Relaxed structures from a DFT study of Sn on Si's site next to interstitial H in Si (Fd-3m)

They can include metastable forms and reference structures, such as a clean host or a free molecule. Learned potentials proposed many of the starting structures, and made any amorphous part.

A periodic cell (HSi215Sn, charge +1), relaxed in HSE06:
217
Lattice="16.3327 0 0 0 0 16.3327 0 -16.3327 0" pbc="T T T"
Si 6.163 -10.221 0.639
Si 0.667 -4.726 0.639
Si 6.132 -15.657 0.67
Si 0.683 -15.645 0.684
Si 11.572 -15.649 0.679
Si 3.419 -12.934 0.677
Si 8.858 -12.934 0.677
Si 14.297 -12.924 0.686
Si 0.695 -10.193 0.684
Si 11.576 -10.205 0.684
Si 3.405 -7.484 0.664
Si 8.858 -7.483 0.671
Si 14.288 -7.469 0.677
Si 6.129 -4.76 0.673
Si 11.564 -4.756 0.67
Si 3.405 -2.031 0.671
Si 8.849 -2.04 0.676
Si 14.288 -2.031 0.677
Si 4.772 -14.304 2.036
Si 10.217 -14.289 2.041
Si 15.658 -14.282 2.047
Si 2.045 -11.575 2.036
Si 7.497 -11.576 2.035
Si 12.939 -11.563 2.047
Si 4.822 -8.842 1.974
Si 10.21 -8.846 2.038
Si 15.647 -8.844 2.036
Si 2.046 -6.067 1.974
Si 7.504 -6.114 2.025
Si 12.917 -6.117 2.036
Si 4.775 -3.384 2.025
Si 10.213 -3.396 2.036
Si 15.646 -3.392 2.035
Si 2.043 -0.679 2.038
Si 7.493 -0.676 2.036
Si 12.932 -0.672 2.041
Si 3.58 -10.292 3.318
Si 0.597 -7.308 3.318
Si 3.406 -15.656 3.399
Si 8.861 -15.657 3.399
Si 14.295 -15.645 3.405
Si 6.163 -12.972 3.389
Si 0.695 -12.926 3.417
Si 11.576 -12.926 3.405
Si 8.853 -10.213 3.397
Si 14.295 -10.193 3.417
Si 6.157 -7.501 3.365
Si 11.565 -7.483 3.399
Si 8.857 -4.755 3.397
Si 3.387 -4.732 3.365
Si 14.25 -4.726 3.389
Si 0.675 -2.036 3.397
Si 6.134 -2.032 3.397
Si 11.565 -2.028 3.399
Si 4.81 -6.078 4.649
Sn 1.997 -8.892 4.718
Si 2.046 -14.303 4.767
Si 7.508 -14.312 4.768
Si 12.934 -14.287 4.765
Si 4.822 -11.637 4.768
Si 10.21 -11.572 4.764
Si 15.647 -11.575 4.766
Si 7.498 -8.851 4.759
Si 12.918 -8.843 4.767
Si 10.207 -6.122 4.761
Si 15.585 -6.067 4.768
Si 2.037 -3.391 4.759
Si 7.516 -3.373 4.754
Si 12.91 -3.381 4.768
Si 4.767 -0.682 4.761
Si 10.22 -0.669 4.764
Si 15.649 -0.679 4.764
Si 0.678 -15.656 6.128
Si 6.128 -15.658 6.124
Si 11.575 -15.646 6.129
Si 3.405 -12.946 6.126
Si 8.858 -12.94 6.127
Si 14.288 -12.934 6.141
Si 6.157 -10.245 6.109
Si 11.565 -10.211 6.128
Si 8.852 -7.488 6.122
Si 14.275 -7.484 6.126
Si 11.563 -4.761 6.124
Si 0.644 -4.732 6.109
Si 6.146 -4.742 6.077
Si 3.4 -2.036 6.122
Si 8.864 -2.025 6.126
Si 14.282 -2.031 6.127
Si 0.597 -10.292 6.302
Si 3.764 -7.124 6.486
H 4.645 -6.243 7.367
Si 4.769 -14.3 7.491
Si 10.208 -14.301 7.491
Si 15.647 -14.304 7.494
Si 2.046 -11.637 7.543
Si 7.504 -11.585 7.497
Si 12.917 -11.574 7.494
Si 4.81 -8.961 7.532
Si 10.207 -8.85 7.488
Si 15.585 -8.842 7.543
Si 1.927 -6.078 7.532
Si 7.46 -6.147 7.463
Si 12.921 -6.12 7.491
Si 4.742 -3.429 7.463
Si 10.198 -3.409 7.486
Si 15.636 -3.384 7.497
Si 2.039 -0.682 7.488
Si 7.479 -0.691 7.486
Si 12.921 -0.681 7.491
Si 3.402 -15.658 8.849
Si 8.841 -15.661 8.848
Si 11.563 -7.487 8.85
Si 8.825 -4.777 8.834
Si 6.112 -2.064 8.834
Si 11.56 -2.048 8.848
Si 14.281 -15.657 8.854
Si 0.667 -12.972 8.884
Si 6.129 -12.937 8.85
Si 11.564 -12.94 8.854
Si 3.387 -10.245 8.879
Si 8.857 -10.213 8.856
Si 14.25 -10.221 8.884
Si 0.644 -7.501 8.879
Si 6.146 -7.534 8.868
Si 14.284 -4.76 8.85
Si 3.355 -4.743 8.868
Si 0.676 -2.032 8.856
Si 2.046 -14.312 10.23
Si 7.489 -14.297 10.211
Si 12.928 -14.293 10.215
Si 4.775 -11.585 10.226
Si 10.213 -11.575 10.215
Si 15.646 -11.576 10.219
Si 2.037 -8.851 10.219
Si 7.516 -8.856 10.237
Si 12.91 -8.843 10.23
Si 4.742 -6.147 10.182
Si 10.198 -6.125 10.201
Si 15.636 -6.114 10.226
Si 2.032 -3.373 10.237
Si 7.476 -3.413 10.198
Si 12.925 -3.4 10.211
Si 4.764 -0.691 10.201
Si 10.203 -0.685 10.208
Si 15.647 -0.676 10.215
Si 6.112 -4.777 11.547
Si 0.677 -15.657 11.583
Si 6.126 -15.661 11.563
Si 11.566 -15.656 11.57
Si 3.405 -12.94 11.58
Si 8.849 -12.934 11.571
Si 14.288 -12.934 11.58
Si 0.675 -10.213 11.575
Si 6.134 -10.213 11.578
Si 11.565 -10.211 11.583
Si 3.4 -7.488 11.574
Si 8.864 -7.485 11.585
Si 14.282 -7.483 11.58
Si 0.676 -4.755 11.578
Si 11.56 -4.763 11.563
Si 3.404 -2.025 11.585
Si 8.84 -2.048 11.562
Si 14.287 -2.04 11.571
Si 4.77 -14.301 12.929
Si 10.21 -14.293 12.932
Si 15.652 -14.289 12.939
Si 2.043 -11.572 12.932
Si 7.493 -11.575 12.935
Si 12.932 -11.569 12.939
Si 4.767 -8.85 12.929
Si 10.22 -8.847 12.941
Si 15.649 -8.846 12.932
Si 2.039 -6.122 12.929
Si 7.479 -6.125 12.919
Si 12.921 -6.119 12.929
Si 4.764 -3.409 12.919
Si 10.203 -3.402 12.925
Si 15.647 -3.396 12.935
Si 2.042 -0.669 12.942
Si 7.486 -0.685 12.925
Si 12.928 -0.679 12.932
Si 8.848 -15.656 14.287
Si 3.407 -15.646 14.297
Si 14.29 -15.649 14.294
Si 0.683 -12.926 14.298
Si 6.132 -12.94 14.286
Si 11.572 -12.932 14.294
Si 3.406 -10.211 14.287
Si 8.861 -10.211 14.286
Si 14.295 -10.205 14.298
Si 0.678 -7.483 14.287
Si 6.128 -7.487 14.285
Si 11.575 -7.482 14.297
Si 3.402 -4.761 14.285
Si 8.841 -4.763 14.282
Si 14.281 -4.756 14.286
Si 0.677 -2.028 14.286
Si 6.126 -2.048 14.282
Si 11.566 -2.04 14.287
Si 7.493 -14.293 15.65
Si 4.772 -11.574 15.639
Si 2.046 -8.843 15.64
Si 7.508 -8.843 15.631
Si 4.769 -6.12 15.643
Si 10.208 -6.119 15.642
Si 15.647 -6.117 15.639
Si 2.046 -3.381 15.631
Si 7.489 -3.4 15.646
Si 12.928 -3.396 15.65
Si 4.77 -0.681 15.642
Si 2.044 -14.287 15.656
Si 12.934 -14.287 15.656
Si 10.217 -11.569 15.654
Si 15.658 -11.563 15.661
Si 12.934 -8.845 15.656
Si 10.21 -0.679 15.65
Si 15.652 -0.672 15.654

A periodic cell (HSi215Sn, charge -1), relaxed in HSE06:
217
Lattice="16.3327 0 0 0 0 16.3327 0 -16.3327 0" pbc="T T T"
Si 0.68 -15.652 0.68
Si 6.126 -15.655 0.677
Si 11.569 -15.652 0.679
Si 3.4 -12.944 0.666
Si 8.848 -12.932 0.679
Si 14.293 -12.929 0.682
Si 0.683 -10.205 0.684
Si 6.142 -10.212 0.657
Si 11.569 -10.209 0.68
Si 3.4 -7.488 0.682
Si 8.852 -7.485 0.674
Si 14.277 -7.489 0.666
Si 6.123 -4.765 0.68
Si 11.567 -4.763 0.677
Si 0.677 -4.746 0.657
Si 3.403 -2.036 0.674
Si 8.846 -2.043 0.679
Si 14.29 -2.04 0.679
Si 4.764 -14.296 2.036
Si 10.209 -14.291 2.04
Si 15.655 -14.288 2.044
Si 2.051 -11.586 2.025
Si 7.487 -11.572 2.039
Si 12.933 -11.567 2.044
Si 4.785 -8.864 2.012
Si 10.207 -8.848 2.04
Si 15.636 -8.838 2.025
Si 2.025 -6.104 2.012
Si 7.492 -6.127 2.035
Si 12.925 -6.124 2.036
Si 4.762 -3.396 2.036
Si 10.208 -3.404 2.039
Si 15.649 -3.402 2.038
Si 2.041 -0.681 2.04
Si 7.485 -0.681 2.039
Si 12.93 -0.68 2.04
Si 3.468 -10.271 3.339
Si 0.618 -7.421 3.34
Si 3.403 -15.654 3.401
Si 8.853 -15.658 3.4
Si 14.291 -15.652 3.402
Si 6.142 -12.954 3.399
Si 0.683 -12.926 3.405
Si 11.57 -12.93 3.402
Si 8.844 -10.208 3.402
Si 14.295 -10.205 3.405
Si 6.13 -7.495 3.381
Si 11.568 -7.486 3.401
Si 3.393 -4.759 3.381
Si 8.846 -4.759 3.402
Si 14.268 -4.746 3.399
Si 0.681 -2.044 3.402
Si 6.13 -2.042 3.402
Si 11.563 -2.036 3.4
Si 4.785 -11.599 4.746
Si 4.821 -6.068 4.706
Si 15.623 -6.104 4.746
Si 2.041 -14.293 4.763
Si 7.498 -14.304 4.763
Si 12.922 -14.3 4.764
Si 10.207 -11.57 4.762
Si 15.636 -11.586 4.772
Si 7.484 -8.846 4.764
Si 12.928 -8.847 4.763
Si 10.206 -6.125 4.761
Si 2.043 -3.405 4.764
Si 7.503 -3.385 4.769
Si 12.917 -3.391 4.763
Si 4.764 -0.682 4.761
Si 10.213 -0.676 4.763
Si 15.651 -0.681 4.762
Sn 2.177 -8.713 4.899
Si 0.679 -15.654 6.125
Si 6.125 -15.655 6.124
Si 11.567 -15.654 6.125
Si 3.4 -12.928 6.122
Si 8.852 -12.936 6.125
Si 14.277 -12.945 6.122
Si 6.129 -10.229 6.115
Si 11.568 -10.21 6.125
Si 8.848 -7.484 6.127
Si 14.293 -7.488 6.122
Si 0.66 -4.759 6.115
Si 11.566 -4.763 6.124
Si 6.145 -4.743 6.12
Si 3.405 -2.04 6.127
Si 8.859 -2.03 6.122
Si 14.285 -2.037 6.125
Si 0.617 -10.272 6.19
Si 3.736 -7.152 6.458
H 4.682 -6.206 7.402
Si 4.761 -14.291 7.483
Si 10.209 -14.296 7.487
Si 15.647 -14.296 7.486
Si 2.025 -11.598 7.507
Si 7.492 -11.574 7.483
Si 12.925 -11.575 7.486
Si 4.821 -8.904 7.543
Si 15.623 -8.864 7.507
Si 10.206 -8.849 7.486
Si 1.984 -6.068 7.543
Si 7.483 -6.127 7.484
Si 12.93 -6.127 7.483
Si 4.762 -3.405 7.484
Si 10.206 -3.402 7.486
Si 15.647 -3.396 7.483
Si 2.039 -0.682 7.486
Si 7.487 -0.682 7.486
Si 12.926 -0.68 7.487
Si 3.402 -15.655 8.847
Si 8.845 -15.653 8.846
Si 14.288 -15.655 8.847
Si 6.123 -12.93 8.845
Si 11.567 -12.934 8.848
Si 11.566 -7.486 8.847
Si 8.847 -4.769 8.842
Si 14.291 -4.765 8.845
Si 6.12 -2.042 8.842
Si 11.568 -2.043 8.846
Si 0.677 -12.954 8.864
Si 3.393 -10.229 8.851
Si 8.846 -10.208 8.851
Si 14.268 -10.212 8.864
Si 0.66 -7.495 8.851
Si 6.146 -7.491 8.867
Si 3.398 -4.743 8.867
Si 0.68 -2.042 8.851
Si 2.041 -14.304 10.22
Si 7.485 -14.291 10.206
Si 12.929 -14.292 10.208
Si 4.762 -11.574 10.214
Si 10.208 -11.571 10.207
Si 15.65 -11.572 10.209
Si 2.043 -8.846 10.206
Si 7.504 -8.841 10.226
Si 12.917 -8.847 10.22
Si 4.762 -6.127 10.205
Si 10.206 -6.125 10.209
Si 15.647 -6.127 10.214
Si 2.048 -3.385 10.225
Si 7.481 -3.408 10.203
Si 12.93 -3.404 10.206
Si 4.764 -0.682 10.208
Si 10.206 -0.683 10.207
Si 15.65 -0.681 10.207
Si 0.678 -15.658 11.575
Si 6.124 -15.653 11.567
Si 11.567 -15.654 11.568
Si 3.404 -12.936 11.574
Si 8.846 -12.931 11.567
Si 14.29 -12.932 11.57
Si 0.681 -10.208 11.566
Si 6.13 -10.208 11.568
Si 11.563 -10.211 11.574
Si 3.405 -7.484 11.57
Si 8.859 -7.489 11.581
Si 14.285 -7.485 11.574
Si 0.68 -4.759 11.568
Si 6.12 -4.769 11.568
Si 11.568 -4.764 11.567
Si 3.4 -2.03 11.581
Si 8.842 -2.046 11.564
Si 14.29 -2.043 11.567
Si 4.765 -14.296 12.931
Si 10.207 -14.292 12.929
Si 15.651 -14.291 12.931
Si 2.041 -11.57 12.929
Si 7.485 -11.571 12.929
Si 12.93 -11.57 12.931
Si 4.764 -8.849 12.928
Si 10.213 -8.848 12.935
Si 15.651 -8.848 12.929
Si 2.039 -6.125 12.928
Si 7.487 -6.125 12.928
Si 12.926 -6.124 12.931
Si 4.764 -3.402 12.928
Si 10.206 -3.403 12.927
Si 15.65 -3.404 12.929
Si 2.041 -0.676 12.935
Si 7.485 -0.683 12.927
Si 12.929 -0.681 12.929
Si 3.403 -15.654 14.289
Si 8.846 -15.654 14.289
Si 14.29 -15.652 14.291
Si 0.68 -12.93 14.291
Si 6.126 -12.934 14.289
Si 11.569 -12.932 14.291
Si 3.403 -10.21 14.289
Si 8.853 -10.211 14.285
Si 14.291 -10.209 14.291
Si 0.679 -7.485 14.289
Si 6.125 -7.486 14.288
Si 11.567 -7.486 14.289
Si 3.402 -4.763 14.288
Si 8.845 -4.764 14.29
Si 14.287 -4.763 14.289
Si 0.678 -2.036 14.285
Si 6.125 -2.043 14.29
Si 11.567 -2.042 14.289
Si 2.042 -14.3 15.643
Si 4.764 -11.575 15.647
Si 2.041 -8.847 15.65
Si 7.498 -8.848 15.639
Si 12.922 -8.847 15.644
Si 10.209 -6.124 15.647
Si 15.647 -6.124 15.647
Si 2.041 -3.391 15.639
Si 4.765 -0.68 15.647
Si 7.486 -14.292 15.651
Si 12.931 -14.291 15.653
Si 10.209 -11.571 15.652
Si 15.655 -11.567 15.655
Si 4.761 -6.127 15.652
Si 7.485 -3.404 15.652
Si 12.929 -3.402 15.651
Si 10.207 -0.681 15.651
Si 15.651 -0.68 15.652
